Relaxed structures: BaVF6

Films of BaVF6 with (11-20) faces were cut to different thicknesses. Each has the bulk's composition, and bare surfaces. The in-plane lattice was held at the bulk's, and all atoms relaxed.

BaVF6 (R-3), spin-polarized, relaxed in PBEsol (GPAW):
{"group": "R-3", "cell": {"a": 7.381, "c": 7.092}, "sites": [["Ba", "3a", 0, 0, 0], ["F", "18f", 0.1003, 0.5386, 0.3215], ["V", "3b", 0, 0, 0.5]]}

BaVF6 (R-3), spin-polarized, relaxed in HSE06 (VASP):
{"group": "R-3", "cell": {"a": 7.431, "c": 7.182}, "sites": [["Ba", "3a", 0, 0, 0], ["F", "18f", 0.102, 0.5436, 0.3175], ["V", "3b", 0, 0, 0.5]]}

The (11-20) surface of BaVF6 (R-3), 3.7 Å film, spin-polarized, relaxed in r2SCAN (VASP):
8
Lattice="4.8525 0.0144 0 -1.4079 6.1943 0 0 0 15.6648" pbc="T T F"
F 3.521 0.759 6.584
F -0.067 5.373 6.582
V 2.426 0.007 7.832
F 1.473 1.658 7.79
Ba -0.704 3.097 7.832
F 1.972 4.551 7.875
F 3.511 0.836 9.083
F -0.076 5.45 9.081

The (11-20) surface of BaVF6 (R-3), 3.7 Å film, spin-polarized, relaxed in PBEsol (GPAW):
8
Lattice="4.8737 -0.0006 0 -1.4333 6.2018 0 0 0 15.6648" pbc="T T F"
F 3.496 0.764 6.567
F -0.072 5.336 6.58
V 2.437 0 7.832
F 1.447 1.635 7.797
Ba -0.717 3.101 7.832
F 1.993 4.566 7.867
F 3.513 0.865 9.085
F -0.055 5.437 9.097

The (11-20) surface of BaVF6 (R-3), 7.4 Å film, spin-polarized, relaxed in r2SCAN (VASP):
16
Lattice="4.8525 0.0144 0 -1.4079 6.1943 0 0 0 19.3405" pbc="T T F"
F 3.622 0.772 6.53
F -0.168 5.44 6.523
V 2.426 0.009 7.628
F 1.557 1.68 7.648
F 1.889 4.534 7.658
Ba -0.704 3.098 8.043
F 3.531 0.651 9.033
F -0.098 5.563 9.026
F 0.618 2.46 10.308
F 2.838 3.743 10.314
Ba 3.444 6.208 11.297
F 2.592 1.432 11.692
V 1.723 3.102 11.712
F 0.851 4.772 11.683
F 0.527 2.339 12.81
F 2.909 3.866 12.818

The (11-20) surface of BaVF6 (R-3), 7.4 Å film, spin-polarized, relaxed in PBEsol (GPAW):
16
Lattice="4.8737 -0.0006 0 -1.4333 6.2018 0 0 0 19.3405" pbc="T T F"
F 3.628 0.781 6.529
F -0.179 5.431 6.523
V 2.437 0.004 7.621
F 1.554 1.672 7.645
F 1.891 4.539 7.647
Ba -0.717 3.103 8.069
F 3.542 0.649 9.034
F -0.109 5.556 9.031
F 0.615 2.451 10.306
F 2.832 3.746 10.31
Ba 3.44 6.199 11.271
F 2.603 1.428 11.696
V 1.72 3.097 11.72
F 0.833 4.763 11.694
F 0.529 2.319 12.812
F 2.903 3.871 12.817

The (11-20) surface of BaVF6 (R-3), 7.4 Å film, spin-polarized, relaxed in HSE06 (VASP):
16
Lattice="4.9136 0.0114 0 -1.4296 6.2682 0 0 0 19.3405" pbc="T T F"
F 3.625 0.803 6.524
F -0.129 5.484 6.517
V 2.458 0.01 7.614
F 1.547 1.653 7.64
F 1.942 4.637 7.65
Ba -0.713 3.137 8.068
F 3.553 0.675 9.016
F -0.075 5.615 9.011
F 0.646 2.471 10.324
F 2.844 3.799 10.33
Ba 3.482 6.276 11.272
F 2.651 1.493 11.701
V 1.74 3.135 11.727
F 0.828 4.777 11.691
F 0.573 2.342 12.816
F 2.898 3.93 12.824
